Relaxed point defects in CdGa2SnAs4 (I-42m)

Each is one defect in a periodic cell, named by the atoms that it adds and removes. Nearby atoms may have rearranged, and its site needn't be the most stable one. Unless it was free, the lattice is the bulk crystal's, which may come from another functional.

Ge in place of one Cd atom (As24Cd5Ga12GeSn6, charge +2), relaxed in r2SCAN+rVV10:
48
Lattice="2.9262 -8.7786 -5.8661 2.9262 8.7786 -5.8661 8.7786 -2.9262 5.8661" pbc="T T T"
Ge 5.861 -0.008 -11.717
Ga 5.935 -2.899 -8.806
Ga 8.788 -0.072 -8.803
Ga 5.793 2.909 -8.811
As 4.404 -4.333 -7.462
As 7.321 -1.46 -7.397
As 4.392 1.447 -7.432
Sn 5.87 -5.836 -5.938
Cd 2.943 2.924 -5.857
Cd 8.776 2.893 -5.895
Cd 8.741 -2.994 -5.837
Sn 5.826 -0.012 -5.831
Sn 11.678 -0.009 -5.803
Sn 5.891 5.826 -5.802
As 4.351 -7.371 -4.38
As 13.231 -4.343 -4.364
As 10.2 -1.49 -4.285
As 7.321 1.448 -4.289
As 4.407 4.371 -4.269
As 7.267 -4.448 -4.243
As 4.358 -1.479 -4.24
Ga 8.8 -5.861 -2.923
Ga 5.846 -2.927 -2.912
Ga 11.712 -2.875 -2.95
Ga 2.941 0.045 -2.902
Ga 8.754 -0.02 -2.93
Ga 5.881 2.906 -2.94
Ga 11.646 2.934 -2.909
Ga 8.822 5.772 -2.899
As 7.339 -7.358 -1.607
As 4.361 -4.403 -1.601
As 10.276 -4.39 -1.607
As 7.314 -1.478 -1.562
As 10.246 1.421 -1.581
As 4.433 1.456 -1.558
As 7.31 4.367 -1.558
As 10.326 -10.286 -1.478
As 1.423 -1.411 -1.467
Cd 11.697 -5.846 0.009
Sn 8.811 -2.929 -0.022
Cd 5.904 0.012 0.032
Sn 8.797 2.893 -0.042
As 7.33 -4.404 1.547
As 10.223 -7.285 1.604
As 4.461 -1.485 1.622
As 10.262 -1.481 1.583
As 7.37 1.468 1.623
Ga 8.868 -0.003 2.938

Ge in place of one Cd atom (As24Cd5Ga12GeSn6), relaxed in r2SCAN+rVV10:
48
Lattice="2.9262 -8.7786 -5.8661 2.9262 8.7786 -5.8661 8.7786 -2.9262 5.8661" pbc="T T T"
Ga 5.826 -2.921 -8.794
As 4.35 -4.406 -7.473
As 7.306 -1.453 -7.425
As 4.38 1.48 -7.449
Sn 5.834 -5.849 -5.928
Cd 8.778 -2.951 -5.865
Sn 5.833 0.007 -5.867
Ge 3.764 7.945 -5.058
As 4.333 -7.289 -4.327
As 7.274 -4.405 -4.301
As 13.142 -4.357 -4.334
As 4.35 -1.446 -4.284
As 10.22 -1.42 -4.323
As 7.295 1.479 -4.303
As 4.38 4.4 -4.295
Ga 8.778 -5.835 -2.953
Ga 5.835 -2.915 -2.955
Ga 11.676 -2.849 -2.967
Ga 8.753 0.019 -2.957
Ga 2.888 0.059 -2.957
Ga 5.842 2.941 -2.953
Ga 5.845 -8.749 -2.925
Ga 2.859 -5.797 -2.946
As 7.376 -7.34 -1.586
As 4.411 -4.417 -1.606
As 10.258 -4.363 -1.616
As 7.308 -1.465 -1.598
As 1.431 -1.443 -1.573
As 4.397 1.463 -1.591
As 10.228 1.466 -1.599
As 7.314 4.398 -1.607
As 10.433 -10.427 -1.379
Sn 8.853 -8.835 -0.05
Cd 5.888 -5.888 -0.028
Cd 11.7 -5.849 -0.02
Sn 2.964 -2.941 -0.003
Sn 8.78 -2.927 -0.029
Cd 5.857 -0.005 0.004
Cd 11.693 0.013 -0.003
Sn 8.749 2.914 -0.042
As 10.193 -7.266 1.573
As 7.269 -4.343 1.557
As 4.4 -1.447 1.615
As 10.195 -1.432 1.561
As 7.316 1.465 1.594
Ga 8.704 -5.805 2.904
Ga 5.92 -2.845 3.015
Ga 8.696 -0.074 2.991

Ge in place of one Cd atom (As64Cd15Ga32GeSn16, charge +1, atomic moments summing to 0.6 μB), relaxed in r2SCAN+rVV10:
128
Lattice="11.7048 11.7048 0 -11.7048 11.7048 0 0 11.7048 11.7321" pbc="T T T"
Sn -2.922 8.765 0.001
Sn 2.929 14.614 0.002
Sn 8.771 14.614 0.021
Cd 0.008 17.528 0
Cd -5.85 17.553 0.013
Sn 2.931 20.468 0.043
As -1.414 21.984 1.514
As -1.478 4.398 1.572
As -4.398 7.314 1.572
As 1.451 7.321 1.579
As -7.297 10.238 1.579
As -1.472 10.242 1.576
As 4.371 10.24 1.576
As -10.258 13.121 1.566
As -4.391 13.17 1.58
As 1.454 13.169 1.581
As 7.285 13.171 1.58
As -7.344 16.077 1.575
As -1.472 16.09 1.578
As 4.384 16.097 1.569
As 1.462 18.997 1.584
As -4.371 19.051 1.581
Ga -2.933 5.871 2.933
Ga 2.915 5.86 2.924
Ga -5.832 8.781 2.941
Ga -0.001 8.793 2.931
Ga 5.846 8.794 2.926
Ga -2.924 11.712 2.932
Ga 2.924 11.718 2.93
Ga 8.781 11.755 2.923
Ga -5.855 14.632 2.926
Ga 0.006 14.642 2.932
Ga 11.668 14.638 2.929
Ga 5.845 14.656 2.941
Ga -2.919 17.568 2.928
Ga 2.942 17.557 2.943
Ga 0.05 20.493 2.928
Ga 2.949 23.378 2.941
As -1.452 7.315 4.282
As -4.38 10.249 4.288
As 1.477 10.241 4.281
As -7.317 13.165 4.269
As -1.448 13.167 4.282
As 4.399 13.169 4.285
As -10.237 16.078 4.266
As -4.381 16.094 4.27
As 1.472 16.099 4.285
As 7.325 16.102 4.286
As -7.304 19.012 4.277
As -1.446 19.035 4.265
As 4.407 19.021 4.288
As -4.369 21.947 4.267
As 1.478 21.946 4.295
As -1.456 24.872 4.299
Sn -5.849 11.713 5.863
Sn 0.006 11.694 5.856
Sn 5.852 11.703 5.865
Cd -2.927 14.62 5.855
Cd 2.936 14.635 5.862
Cd 8.771 14.635 5.873
Sn -5.853 17.537 5.859
Sn 0.004 17.551 5.866
Sn 5.858 17.552 5.869
Cd -8.778 20.468 5.858
Cd -2.923 20.471 5.859
Cd 2.943 20.471 5.876
Cd 8.778 20.473 5.861
Sn 0.001 23.394 5.875
Cd 2.923 26.317 5.856
Sn 0.001 29.251 5.861
As -1.467 10.247 7.439
As 1.457 13.172 7.433
As -7.326 16.089 7.444
As -1.473 16.085 7.449
As 4.386 16.104 7.444
As -4.402 19.016 7.436
As 1.455 19.024 7.445
As 7.311 19.024 7.447
As -1.476 21.944 7.442
As 4.391 21.957 7.443
As -4.398 24.872 7.445
As 1.454 24.871 7.443
As -1.466 27.802 7.446
As -4.382 13.17 7.451
As -10.25 19.032 7.457
As -7.338 21.947 7.457
Ga 2.925 11.753 8.806
Ga -5.85 14.634 8.791
Ga 0.03 14.651 8.792
Ga 5.864 14.658 8.788
Ga -8.78 17.562 8.794
Ga -2.92 17.571 8.794
Ga 2.939 17.581 8.792
Ga 8.774 17.558 8.791
Ga -5.845 20.497 8.794
Ga 0.002 20.498 8.795
Ga 5.845 20.491 8.791
Ga 11.669 20.492 8.799
Ga -2.921 23.42 8.796
Ga 2.929 23.417 8.797
Ga 8.765 23.389 8.784
Ga 0.001 26.345 8.797
As -4.365 16.082 10.144
As 1.475 16.109 10.15
As -7.327 19.044 10.139
As -1.456 19.027 10.142
As -4.37 21.942 10.147
As 1.473 21.946 10.148
As 7.311 21.949 10.149
As -7.284 24.876 10.146
As -1.45 24.872 10.144
As 4.397 24.876 10.144
As 1.481 27.791 10.149
As -1.447 30.703 10.146
As -1.446 13.134 10.155
As 4.403 19.023 10.154
As -10.279 21.979 10.219
As -4.377 27.801 10.161
Ge 0.002 11.748 11.727
Sn 2.927 14.612 11.699
Cd -5.853 17.553 11.716
Cd -0.006 17.561 11.728
Sn 2.922 20.472 11.726
Sn 8.789 20.475 11.685
Cd -5.831 23.4 11.728
Cd 0.002 23.399 11.729
Cd 5.834 23.399 11.728
Sn -2.919 26.319 11.728

Ge in place of one Cd atom (As24Cd5Ga12GeSn6, charge +2), relaxed in HSE06:
48
Lattice="2.9262 -8.7786 -5.8661 2.9262 8.7786 -5.8661 8.7786 -2.9262 5.8661" pbc="T T T"
Ga 5.94 -2.896 -8.812
Ga 8.788 -0.079 -8.799
Ga 5.792 2.916 -8.798
As 4.415 -4.337 -7.469
As 7.308 -1.451 -7.39
As 4.4 1.436 -7.426
Sn 5.853 -5.844 -5.938
Cd 2.943 2.922 -5.864
Cd 8.775 2.895 -5.898
Cd 8.739 -2.992 -5.842
Sn 5.826 -0.01 -5.827
Sn 11.677 -0.001 -5.795
Sn 5.885 5.83 -5.785
As 4.344 -7.372 -4.371
As 13.24 -4.331 -4.38
As 7.263 -4.459 -4.255
As 10.2 -1.492 -4.29
As 7.324 1.443 -4.296
As 4.404 4.36 -4.269
As 4.35 -1.47 -4.242
Ga 8.804 -5.862 -2.925
Ga 5.845 -2.927 -2.924
Ga 11.713 -2.875 -2.949
Ga 8.757 -0.02 -2.931
Ga 2.938 0.053 -2.895
Ga 5.889 2.902 -2.939
Ga 11.641 2.931 -2.918
Ga 8.817 5.772 -2.902
As 7.344 -7.365 -1.608
As 4.355 -4.383 -1.592
As 10.268 -4.38 -1.602
As 7.323 -1.493 -1.567
As 10.238 1.432 -1.576
As 4.427 1.469 -1.553
As 7.319 4.36 -1.551
As 10.307 -10.287 -1.46
As 1.427 -1.431 -1.465
Cd 11.701 -5.846 0.003
Sn 8.808 -2.929 -0.016
Ge 0.025 -0.003 0.002
Cd 5.909 0.01 0.023
Sn 8.798 2.897 -0.038
As 7.325 -4.401 1.541
As 10.23 -7.284 1.602
As 4.465 -1.48 1.614
As 10.264 -1.481 1.577
As 7.378 1.463 1.626
Ga 8.871 -0.013 2.949

Ge in place of one Cd atom (As24Cd5Ga12GeSn6, charge +1, atomic moments summing to 0.6 μB), relaxed in HSE06:
48
Lattice="2.9262 -8.7786 -5.8661 2.9262 8.7786 -5.8661 8.7786 -2.9262 5.8661" pbc="T T T"
Ga 5.914 -2.921 -8.79
Ga 8.775 -0.069 -8.818
Ga 5.802 2.895 -8.808
As 4.408 -4.374 -7.449
As 7.318 -1.459 -7.409
As 4.394 1.44 -7.42
Sn 5.84 -5.875 -5.907
Cd 2.934 2.924 -5.851
Cd 8.782 2.901 -5.876
Cd 8.752 -2.98 -5.847
Sn 5.846 -0.012 -5.841
Sn 11.664 0.012 -5.834
Sn 5.904 5.817 -5.828
As 4.337 -7.383 -4.348
As 7.276 -4.447 -4.274
As 13.231 -4.345 -4.308
As 4.378 -1.478 -4.265
As 10.219 -1.482 -4.287
As 7.324 1.446 -4.281
As 4.413 4.378 -4.274
Ga 8.788 -5.864 -2.932
Ga 5.85 -2.942 -2.93
Ga 11.703 -2.897 -2.929
Ga 2.951 0.021 -2.913
Ga 8.774 -0.013 -2.921
Ga 5.884 2.916 -2.93
Ga 11.687 2.938 -2.91
Ga 8.824 5.821 -2.902
As 7.31 -7.34 -1.612
As 4.382 -4.42 -1.601
As 10.247 -4.392 -1.585
As 7.324 -1.49 -1.568
As 4.418 1.465 -1.56
As 10.247 1.459 -1.564
As 7.337 4.38 -1.563
As 10.292 -10.222 -1.489
As 1.487 -1.443 -1.485
Cd 11.697 -5.862 0.006
Sn 8.795 -2.935 -0.002
Cd 5.895 0.005 0.016
Sn 8.81 2.934 -0.013
Ge 11.701 5.829 -0.015
As 10.223 -7.31 1.597
As 7.33 -4.396 1.577
As 4.444 -1.482 1.6
As 10.254 -1.484 1.593
As 7.361 1.48 1.598
Ga 8.832 0.003 2.933

Ge in place of one Cd atom (As24Cd5Ga12GeSn6), relaxed in HSE06:
48
Lattice="2.9262 -8.7786 -5.8661 2.9262 8.7786 -5.8661 8.7786 -2.9262 5.8661" pbc="T T T"
Ga 5.83 -2.918 -8.788
As 4.35 -4.422 -7.484
As 7.309 -1.444 -7.424
As 4.389 1.468 -7.446
Sn 5.826 -5.845 -5.921
Cd 8.778 -2.953 -5.87
Sn 5.835 0.002 -5.866
Ge 3.763 7.944 -5.06
As 4.335 -7.295 -4.33
As 7.274 -4.408 -4.3
As 13.146 -4.36 -4.339
As 4.345 -1.441 -4.289
As 10.23 -1.421 -4.335
As 7.299 1.468 -4.3
As 4.381 4.409 -4.296
Ga 8.781 -5.84 -2.952
Ga 5.83 -2.915 -2.958
Ga 11.68 -2.852 -2.967
Ga 8.764 0.01 -2.953
Ga 5.844 2.94 -2.956
Ga 5.851 -8.749 -2.926
Ga 2.861 -5.802 -2.948
Ga 2.888 0.056 -2.945
As 7.373 -7.338 -1.578
As 4.396 -4.406 -1.602
As 10.247 -4.353 -1.61
As 7.315 -1.477 -1.596
As 1.422 -1.45 -1.566
As 4.387 1.476 -1.584
As 10.22 1.479 -1.59
As 7.325 4.405 -1.622
As 10.445 -10.442 -1.351
Sn 8.86 -8.836 -0.064
Cd 5.878 -5.879 -0.024
Cd 11.699 -5.852 -0.028
Sn 2.956 -2.932 -0.006
Sn 8.78 -2.921 -0.016
Cd 5.857 -0.007 0.002
Cd 11.695 0.013 -0.005
Sn 8.744 2.931 -0.049
As 10.196 -7.276 1.562
As 7.268 -4.338 1.562
As 4.39 -1.454 1.603
As 10.2 -1.43 1.571
As 7.326 1.472 1.582
Ga 8.705 -5.812 2.898
Ga 5.927 -2.823 3.014
Ga 8.676 -0.083 2.995
